Relaxed surfaces of LaCdNi (P-62m)

Miller indices refer to the conventional cell with roughly a = 7.6 Å, c = 4.0 Å. A slab's termination, or an adsorbate's site, needn't be the most stable one. Unless it was free, the lattice is the bulk crystal's, which may come from another functional.

A (11-21) slab (12 Cd, 12 La and 12 Ni atoms), relaxed in r2SCAN with the first 18 atoms held:
36
Lattice="8.5602 0 0 -1.4895 8.4296 0 0 0 25.3187" pbc="T T F"
Cd 1.062 1.267 10.567
Ni 2.791 3.327 10.632
La 6.042 7.203 11.098
Cd 5.317 3.908 11.351
Cd 2.923 5.916 11.351
La 4.181 0.748 11.772
La 0.009 4.248 11.772
Ni 7.071 1.626 12.005
Ni 0.371 7.246 12.005
Cd 2.923 3.485 13.314
Ni 4.651 5.545 13.378
La 0.831 0.991 13.845
Cd 7.177 6.126 14.098
Cd 4.783 8.134 14.098
La 6.042 2.966 14.519
La 1.87 6.466 14.519
Ni 3.721 1.034 14.752
Ni 0.371 3.844 14.752
Cd 6.217 7.412 7.857
Ni 0.791 0.943 8.075
La 4.183 4.987 8.498
Cd 3.393 1.622 8.561
Cd 1.007 3.623 8.561
La 6.74 1.968 9.041
La 0.765 6.98 9.041
Ni 6.926 4.963 9.286
Ni 3.682 7.684 9.286
Ni 6.512 7.764 16.127
Cd 4.759 5.674 16.172
La 2.699 3.218 16.522
Cd 8.127 1.878 16.879
Cd 0.435 8.33 16.879
Ni 5.688 3.18 17.038
Ni 2.142 6.155 17.038
La 5.277 0.211 17.175
La -0.71 5.233 17.175

A (20-21) slab (30 Cd, 30 La and 30 Ni atoms), relaxed in r2SCAN with the first 28 atoms held:
90
Lattice="11.0025 0 0 -5.2127 14.221 0 0 0 28.308" pbc="T T F"
Ni 0.289 4.139 12.043
Ni -2.318 11.249 12.043
La 9.401 1.772 12.05
La 6.795 8.882 12.05
Cd 6.411 0.428 12.887
Cd 3.804 7.539 12.887
Ni 0.289 0.106 13.732
La 0.654 6.631 13.724
Ni -2.318 7.216 13.732
La -1.952 13.742 13.724
Cd 4.548 2.628 14.094
Cd 1.942 9.738 14.094
Ni 7.237 2.653 14.154
Cd 9.306 4.372 14.214
La 6.155 5.605 14.154
Ni 4.631 9.763 14.154
Cd 6.699 11.482 14.214
La 3.549 12.715 14.154
La 1.294 2.833 14.584
Ni 3.183 5.2 14.576
La -1.313 9.943 14.584
Ni 0.577 12.31 14.576
Cd 9.306 1.49 15.421
Cd 6.699 8.6 15.421
La 6.155 0.582 16.258
Ni 3.183 1.167 16.265
La 3.549 7.692 16.258
Ni 0.577 8.277 16.265
Cd -4.511 12.669 8.068
La 6.01 4.482 8.78
La 3.318 11.578 8.781
Cd 9.673 0.542 9.002
Cd 7.106 7.651 9.009
La 0.299 3.397 9.128
Ni 3.108 4.939 9.146
La -2.19 10.453 9.102
Ni 0.429 12.016 9.129
Ni 1.262 0.711 9.248
Cd 3.438 2.253 9.166
Cd 0.872 9.298 9.169
Ni -1.349 7.748 9.334
La 6.477 0.655 9.583
La 3.929 7.76 9.562
Ni 5.74 10.297 9.55
Ni 8.276 2.889 9.733
Cd 0.906 6.468 10.145
Cd -1.76 13.559 10.116
Ni 5.754 6.099 11.043
La 8.765 5.603 11.15
Ni 3.12 13.208 11.069
La 6.14 12.684 11.229
Ni 4.371 1.449 11.575
Cd 1.661 1.6 11.64
Ni 1.793 8.598 11.57
Cd 6.393 3.306 11.711
La 3.236 4.552 11.662
Cd -0.926 8.707 11.674
Cd 3.81 10.403 11.689
La 0.635 11.665 11.651
Cd 7.46 3.693 16.605
Cd 1.161 5.442 16.631
La -1.951 6.694 16.638
Cd 4.847 10.781 16.613
Ni -0.816 3.6 16.704
Cd -1.434 12.56 16.672
La -4.537 13.788 16.664
Ni -3.433 10.693 16.765
La 1.579 11 17.087
La 4.179 3.932 17.154
Ni 3.557 13.358 17.229
Ni 6.148 6.243 17.279
Cd 1.229 2.566 18.149
Cd -1.365 9.655 18.203
Ni 6.292 2.155 18.582
La 9.1 1.588 18.725
La 6.475 8.707 18.745
Ni 3.452 9.448 18.756
Ni 2.07 5.012 18.988
Ni -0.524 12.105 19.05
Cd -0.636 4.727 19.124
Ni 0.621 0.011 19.181
La 3.663 0.599 19.182
Ni -2.12 7.022 19.157
La 0.978 7.575 19.209
Cd -3.175 11.907 19.152
Cd 4.104 6.562 19.298
Cd 1.531 13.675 19.305
La 6.996 4.837 19.541
La 4.457 11.991 19.519
Cd 1.355 10.755 20.253

A (21-30) slab (15 Cd, 15 La and 15 Ni atoms), relaxed in r2SCAN with the first 14 atoms held:
45
Lattice="3.9907 0 0 0 20.0366 0 0 0 27.2081" pbc="T T F"
La 1.995 4.779 11.531
Ni 1.995 14.312 11.951
Ni 0 10.018 12.778
La 1.995 17.283 12.981
Cd 0 2.795 13.249
Ni 0 5.725 13.604
Cd 0 14.653 13.723
La 1.995 7.993 13.822
Cd 0 19.763 13.84
La 1.995 11.935 14.01
Ni 1.995 1.431 14.43
Ni 0 17.174 15.257
La 1.995 4.402 15.459
Cd 0 9.951 15.728
La 1.995 2.95 8.214
Ni 0 15.483 8.24
Cd 0 8.625 8.319
La 1.995 13.538 8.673
Cd 0 0.269 8.783
Cd 0 5.614 8.866
Ni 0 11.309 8.964
La 1.995 17.504 8.952
Ni 1.995 7.187 9.538
Ni 0 2.869 10.088
La 1.995 10.162 10.537
Cd 0 15.618 10.812
Ni 0 18.489 10.953
La 1.995 0.75 11.317
Cd 0 7.524 11.293
Cd 0 12.646 11.333
Cd 0 1.77 16.169
Ni 0 12.74 16.238
Cd 0 6.821 16.297
La 1.995 15.213 16.393
La 1.995 19.004 16.534
Ni 1.995 8.523 16.939
Ni 0 4.21 17.806
La 1.995 11.558 17.871
Ni 0 0.087 18.2
Cd 0 8.78 18.614
Cd 0 17.499 18.744
La 1.995 1.99 18.769
La 1.995 5.9 18.828
Ni 1.995 15.815 18.807
Cd 0 14.175 18.858

A (10-10) slab (6 Cd, 6 La and 6 Ni atoms), relaxed in r2SCAN with the first 7 atoms held:
18
Lattice="3.9907 0 0 0 7.5731 0 0 0 27.1947" pbc="T T F"
La 1.995 2.215 11.656
Ni 0 0 12.192
Cd 0 4.689 12.816
Cd 0 1.983 14.379
Ni 1.995 3.787 14.379
La 1.995 6.93 14.379
Cd 0 4.689 15.941
Cd 0 5.736 7.757
La 1.995 2.953 7.924
Ni 1.995 7.342 8.207
Cd 0 0.865 9.445
Ni 0 3.633 9.767
La 1.995 5.953 10.476
Ni 0 7.436 16.72
La 1.995 2.192 17.052
La 1.995 5.825 18.278
Ni 0 3.63 18.419
Cd 0 1.108 19.386

A (20-21) slab (15 Cd, 15 La and 15 Ni atoms), relaxed in r2SCAN with the first 16 atoms held:
45
Lattice="7.5731 0 0 3.7866 10.3304 0 0 0 27.4712" pbc="T T F"
Cd 6.671 2.091 11.561
La 4.429 4.625 11.62
Ni 7.573 4.625 11.62
Cd 6.671 7.158 11.68
Ni 3.787 1.695 12.043
La 9.145 9.437 12.05
Cd 9.377 6.167 12.887
Ni 7.573 0.307 13.732
La 1.572 2.896 13.724
Cd 6.671 5.175 14.094
La 4.429 7.708 14.154
Ni 7.573 7.708 14.154
Cd 6.671 10.242 14.214
La 5.358 2.19 14.584
Ni 3.787 4.779 14.576
Cd 9.377 9.25 15.421
Cd 1.716 0.04 8.001
La 5.378 7.08 8.779
Cd 10.368 9.295 9.006
La 4.521 1.525 9.069
Cd 6.692 3.996 9.133
Ni 3.981 4.531 9.105
Ni 7.458 1.418 9.202
Ni 7.496 8.924 9.534
La 9.157 6.347 9.578
Cd 1.804 3.065 10.162
Ni 3.783 7.5 11.06
La 5.356 10.14 11.204
La 9.132 5.977 16.263
Ni 7.591 3.468 16.42
Cd 2.862 2.979 16.648
Cd 6.681 8.293 16.596
La 0.621 0.492 16.65
Ni 3.927 0.49 16.717
La 5.347 5.283 17.175
Ni 3.859 7.93 17.27
Cd 5.596 2.047 18.181
Ni 7.699 6.676 18.583
La 9.231 9.088 18.743
Ni 3.524 3.672 19.022
Cd 2.895 1.06 19.128
Ni 0.235 0.478 19.171
La 8.34 3.607 19.217
Cd 2.857 6.137 19.307
La 5.463 8.253 19.535

A (21-31) slab (15 Cd, 15 La and 15 Ni atoms), relaxed in r2SCAN with the first 18 atoms held:
45
Lattice="8.5602 0 0 0.3709 10.9962 0 0 0 25.4538" pbc="T T F"
Ni 3.721 3.06 10.793
Cd 4.783 7.907 10.894
Cd 0.477 10.66 10.994
La 3.359 0.099 11.317
La 2.692 5.625 12.031
La 7.902 7.706 12.191
Ni 2.231 8.614 12.197
Ni 8.001 1.756 12.548
Cd 8.133 4.442 12.598
Ni 5.581 5.894 12.899
Cd 6.644 10.741 13
Cd 1.967 2.498 13.099
La 5.22 2.932 13.422
La 4.552 8.459 14.137
Ni 3.721 0.452 14.303
La 1.202 10.54 14.297
Ni 1.301 4.59 14.654
Cd 1.433 7.276 14.704
La 7.651 0.136 7.913
La 4.11 1.981 8.117
Ni 6.904 2.531 8.186
Cd 4.78 9.689 8.347
Ni 4.559 6.99 8.542
Cd 2.871 5.083 8.798
Cd 7.141 7.831 8.832
Ni 1.923 0.189 8.921
La 1.916 8.231 9.239
La 0.825 2.828 9.919
La 6.034 4.904 9.983
Ni 0.41 5.886 10.137
Ni 6.55 9.965 10.334
Cd 6.25 1.631 10.571
Cd 8.144 2.575 15.206
Cd 3.897 5.372 15.313
Ni 7.477 8.676 15.291
La 7.133 5.699 15.564
Ni 5.531 3.193 15.954
La 6.077 0.32 16.195
La 2.676 2.42 16.346
Ni 0.492 0.399 16.705
Ni 3.112 7.644 16.657
Cd 3.344 10.22 16.828
Cd 1.604 5.543 17.169
Cd 5.57 8.201 17.269
La 0.558 8.728 17.564

A (11-21) slab (24 Cd, 24 La and 24 Ni atoms), relaxed in r2SCAN with the first 30 atoms held:
72
Lattice="8.5602 0 0 2.979 16.8593 0 0 0 26.6921" pbc="T T F"
Cd 4.412 2.514 11.351
Cd 6.806 4.522 11.351
Cd 5.902 10.944 11.351
Cd 8.296 12.952 11.351
La 1.499 4.182 11.772
La 5.671 7.681 11.772
La 2.988 12.612 11.772
La 7.16 16.111 11.772
Ni 1.86 1.184 12.005
Ni 8.56 6.804 12.005
Ni 3.35 9.613 12.005
Ni 10.05 15.233 12.005
Cd 4.412 4.945 13.314
Cd 5.902 13.375 13.314
Ni 6.141 2.885 13.378
Ni 7.63 11.314 13.378
La 2.321 7.438 13.845
La 3.81 15.868 13.845
Cd 6.273 0.296 14.098
Cd 8.667 2.304 14.098
Cd 7.762 8.726 14.098
Cd 10.156 10.734 14.098
La 3.359 1.964 14.519
La 7.531 5.463 14.519
La 4.849 10.394 14.519
La 9.021 13.893 14.519
Ni 1.86 4.586 14.752
Ni 5.21 7.396 14.752
Ni 3.35 13.015 14.752
Ni 6.7 15.825 14.752
Cd 7.733 1.021 7.893
Ni 3.828 15.957 8.208
La 5.691 3.441 8.496
La 7.325 11.652 8.502
Cd 4.055 13.256 8.542
Cd 6.428 15.157 8.54
Cd 2.424 4.687 8.667
Cd 4.897 6.844 8.659
La 2.293 1.344 9.061
La 3.715 9.991 9.149
La 9.767 14.888 9.074
La 8.167 6.476 9.164
Ni 5.218 0.699 9.314
Ni 8.464 3.586 9.276
Ni 6.424 9.074 9.386
Ni 10.077 11.98 9.435
Ni 4.312 5.034 10.484
Ni 5.87 13.43 10.459
Cd 2.552 7.161 10.559
Cd 4.075 15.551 10.721
La 7.54 1.222 11.133
La 9.042 9.635 11.152
Ni 9.517 9.057 16.106
Ni 7.99 0.679 16.191
Cd 6.244 2.739 16.162
Cd 7.779 11.147 16.179
La 4.201 5.196 16.524
La 5.706 13.613 16.628
Cd 2.058 0.104 16.86
Cd 9.628 6.534 16.873
Cd 3.425 8.502 16.873
Cd 11.102 14.843 16.864
Ni 3.651 2.345 17.016
Ni 7.178 5.251 17.035
Ni 8.71 13.581 17.044
Ni 5.166 10.589 17.059
La 0.762 3.2 17.212
La 6.781 8.196 17.19
La 2.346 11.617 17.215
La 8.24 16.596 17.246
Ni 4.584 14.976 18.448
Cd 8.418 0.164 18.78

A (21-31) slab (15 Cd, 15 La and 15 Ni atoms), relaxed in r2SCAN with the first 17 atoms held:
45
Lattice="8.5602 0 0 0.3709 10.9962 0 0 0 25.8176" pbc="T T F"
La 7.902 10.954 11.515
La 4.181 2.039 11.674
Ni 7.071 2.947 11.68
Ni 4.651 7.084 12.031
Cd 4.783 9.771 12.081
Ni 1.86 0.226 12.382
Cd 2.923 5.073 12.483
Cd 7.177 7.826 12.583
La 1.87 8.261 12.906
La 0.831 2.792 13.62
La 6.042 4.872 13.78
Ni 0.371 5.781 13.786
Ni 6.511 9.918 14.137
Cd 6.273 1.608 14.187
Ni 3.721 3.06 14.488
Cd 4.783 7.907 14.589
Cd 0.477 10.66 14.688
Cd 1.148 4.206 7.972
Ni 0.843 1.422 8.144
Cd 8.133 10.422 8.325
Cd 3.43 2.189 8.414
Ni 7.357 5.31 8.588
La 6.826 2.611 8.715
La 6.133 8.124 9.461
Ni 5.188 0.075 9.638
La 2.657 10.297 9.592
Cd 2.832 6.875 9.926
Ni 2.809 4.187 10
Cd 5.265 5.02 10.303
Ni 0.298 8.439 10.299
Cd 1.041 2.268 10.545
La 8.529 5.428 10.852
La 3.332 0.091 14.951
La 2.714 5.619 15.642
La 7.927 7.618 15.861
Ni 2.224 8.653 15.982
Ni 7.98 1.653 16.314
Cd 8.081 4.314 16.361
Ni 5.587 5.892 16.359
Cd 6.532 10.68 16.748
Cd 1.921 2.495 16.785
La 5.202 2.87 17.055
Ni 3.554 0.233 17.519
La 4.376 8.325 17.669
La 1.164 10.664 17.817

A (11-20) slab (9 Cd, 9 La and 9 Ni atoms), relaxed in r2SCAN with the first 9 atoms held:
27
Lattice="3.9907 0 0 0 13.117 0 0 0 25.9191" pbc="T T F"
Cd 0 1.562 11.607
Cd 0 11.555 11.607
Ni 1.995 0 12.509
Ni 0 4.372 12.509
Ni 0 8.745 12.509
La 1.995 6.559 13.151
La 1.995 2.723 14.08
La 1.995 10.394 14.08
Cd 0 0 14.313
Cd 0 4.957 7.86
Cd 0 8.16 7.86
Ni 1.995 6.559 8.79
Ni 0 2.306 8.999
Ni 0 10.811 8.999
La 1.995 0 9.282
La 1.995 3.808 10.291
La 1.995 9.309 10.291
Cd 0 6.559 10.573
Cd 0 4.976 15.36
Cd 0 8.141 15.36
Ni 1.995 6.559 16.299
Ni 0 2.217 16.376
Ni 0 10.9 16.376
La 1.995 0 16.916
La 1.995 3.739 17.706
La 1.995 9.378 17.706
Cd 0 6.559 18.01

A (31-40) slab (18 Cd, 18 La and 18 Ni atoms), relaxed in r2SCAN with the first 22 atoms held:
54
Lattice="3.9907 0 0 0 27.3052 0 0 0 26.4163" pbc="T T F"
Cd 0 15.954 11.222
Ni 0 18.904 11.309
La 1.995 21.182 11.32
La 1.995 10.403 11.458
Ni 0 3.151 11.916
Cd 0 12.952 12.089
Cd 0 7.852 12.436
Ni 1.995 14.703 12.522
La 1.995 5.172 12.968
Cd 0 23.305 13.041
La 1.995 1.228 13.139
Ni 0 26.255 13.128
La 1.995 17.755 13.277
Ni 0 10.502 13.735
Cd 0 20.303 13.908
Cd 0 15.203 14.255
Ni 1.995 22.054 14.341
La 1.995 12.523 14.787
Cd 0 3.351 14.86
Ni 0 6.301 14.947
La 1.995 8.58 14.958
La 1.995 25.106 15.096
La 1.995 22.968 7.98
Cd 0 25.682 8.437
Ni 0 15.613 8.672
Cd 0 20.397 8.848
Ni 1.995 27.119 9.239
La 1.995 17.667 9.251
Cd 0 8.705 9.376
La 1.995 13.702 9.391
La 1.995 3.02 9.84
Ni 0 11.469 9.824
Ni 0 23.078 9.85
Cd 0 5.745 10.186
Cd 0 0.564 10.677
Ni 1.995 7.375 10.713
La 1.995 25.164 11.116
Cd 0 0.293 15.718
Ni 0 17.712 15.655
Cd 0 22.569 16.041
Ni 1.995 2.067 16.2
Ni 0 13.66 16.416
La 1.995 19.833 16.541
La 1.995 5.166 16.807
La 1.995 15.749 16.836
Cd 0 11.043 17.015
Ni 1.995 9.411 17.34
Ni 0 25.116 17.461
Cd 0 7.813 17.553
Cd 0 2.47 17.841
Ni 0 20.986 18.204
La 1.995 26.911 18.325
Cd 0 18.307 18.611
La 1.995 23.014 18.578

A (30-31) slab (36 Cd, 36 La and 36 Ni atoms), relaxed in r2SCAN:
108
Lattice="7.5731 0 0 0 27.3016 0 0 0 27.1439" pbc="T T F"
La 4.532 1.461 7.887
Cd 6.641 26.292 8.13
Ni 7.327 1.437 8.174
La 1.727 24.285 8.298
Cd 2.575 13.202 8.373
La 5.327 10.67 8.558
Cd 1.561 3.391 8.715
Cd 5.459 17.26 8.927
Ni 3.903 26.069 8.975
Ni 0.086 12.269 9.145
Ni 0.275 21.892 9.248
Ni 4.061 8.295 9.271
La 5.484 23.561 9.279
La 1.641 10.131 9.415
Cd 2.923 21.305 9.429
Cd 6.694 7.7 9.488
La 4.404 5.245 9.729
La 0.786 18.791 9.714
Ni 0.022 5.161 9.967
Cd 2.791 16.173 9.978
Ni 3.6 18.721 10.007
La 1.48 0.334 10.069
Cd 6.525 2.784 10.186
La 5.549 14.063 10.154
Ni 3.774 2.469 10.352
Cd 1.816 7.013 10.52
Cd 5.628 20.479 10.496
Ni 0.081 24.953 10.47
Ni 7.522 16.185 10.681
Ni 3.866 11.539 10.757
La 5.305 27.156 11.073
Cd 2.901 24.775 11.202
La 1.587 13.535 11.328
Cd 6.672 11.21 11.418
La 0.597 22.325 11.731
Ni 3.972 22.287 11.687
Ni 0.113 8.723 11.778
La 4.396 8.731 11.803
La 1.509 3.974 12.028
La 5.245 17.519 12.087
Cd 6.578 6.237 12.157
Cd 2.81 19.901 12.199
Ni 0.015 1.35 12.537
Ni 3.759 5.863 12.519
Ni 3.85 14.92 12.537
Ni 7.567 19.459 12.493
Cd 5.613 24.148 12.551
Cd 1.813 10.511 12.757
Cd 2.843 1.099 13.03
La 5.267 3.429 13.129
La 1.493 17.068 13.085
Cd 6.665 14.757 13.186
La 0.643 25.873 13.485
Ni 3.796 25.898 13.454
Ni 0.009 12.252 13.69
La 4.43 12.277 13.659
La 1.48 7.419 14.015
Cd 2.878 23.394 13.958
Cd 6.629 9.75 14.114
La 5.279 21.082 14.059
Cd 5.6 0.337 14.387
Ni 7.546 4.985 14.625
Ni 3.802 9.499 14.607
Cd 1.827 14.002 14.593
Ni 0.063 23.231 14.607
Ni 3.781 18.691 14.651
Cd 6.597 18.249 14.945
Cd 2.791 4.611 14.987
La 5.296 6.875 15.116
La 1.459 20.631 15.057
La 0.61 2.118 15.341
Ni 3.899 2.125 15.365
La 4.383 15.825 15.413
Ni 0.186 15.863 15.457
Cd 2.885 26.94 15.725
La 5.373 24.615 15.816
Cd 6.688 13.375 15.942
La 1.519 10.994 16.071
Ni 0.08 26.611 16.387
Ni 3.736 21.965 16.463
Cd 5.602 3.836 16.624
Cd 1.841 17.671 16.648
Ni 3.868 13.198 16.674
Ni 7.56 8.38 16.792
Cd 2.738 8.064 16.958
La 1.763 24.087 16.99
La 5.267 10.515 17.075
Ni 7.387 19.43 17.137
Ni 3.808 5.688 17.177
Cd 6.578 21.977 17.166
La 0.618 5.603 17.415
La 4.573 19.359 17.43
La 5.428 0.718 17.729
Cd 2.907 3.149 17.656
Cd 6.71 16.845 17.715
Ni 0.274 2.554 17.873
La 1.697 14.589 17.865
Ni 4.062 16.258 17.896
Ni 3.873 25.881 17.999
Ni 0.117 12.081 18.169
Cd 1.672 20.891 18.217
Cd 5.348 7.458 18.429
La 1.54 0.178 18.586
La 5.514 13.865 18.846
Cd 6.361 24.948 18.771
Ni 3.541 9.412 18.97
Cd 2.855 11.858 19.014
La 0.746 9.388 19.257

A (10-11) slab (12 Cd, 12 La and 12 Ni atoms), relaxed in r2SCAN with the first 14 atoms held:
36
Lattice="7.5731 0 0 3.7866 7.6772 0 0 0 28.9874" pbc="T T F"
Cd 6.671 0.74 12.041
Ni 3.787 0.207 12.366
La 4.429 3.112 12.934
Ni 7.573 3.112 12.934
Ni 3.787 6.016 13.502
Cd 6.671 5.483 13.826
La 1.572 0.786 14.349
Cd 9.377 4.149 14.638
La 9.145 7.512 14.928
Cd 6.671 2.814 15.45
Ni 3.787 2.281 15.775
La 4.429 5.186 16.343
Ni 7.573 5.186 16.343
Ni 7.573 0.414 16.911
Cd 5.673 7.375 7.96
La 8.98 3.311 8.303
Cd 10.469 6.266 8.697
Ni 7.725 5.751 9.147
La 4.535 1.03 9.538
Ni 7.673 0.985 9.471
Ni 3.632 3.795 10.068
Cd 6.561 3.442 10.332
La 5.381 6.379 10.984
Cd 1.833 2.037 11.247
La 9.125 5.395 11.547
Cd 6.685 7.551 17.192
La 1.609 2.887 17.712
Cd 9.406 6.255 18.021
La 5.407 1.864 18.427
Cd 6.549 4.837 18.903
Ni 3.64 4.51 19.214
La 4.555 7.254 19.692
Ni 7.533 7.306 19.68
Ni 7.893 2.736 20.006
Cd 2.911 1.987 20.589
La 8.983 5.005 20.925
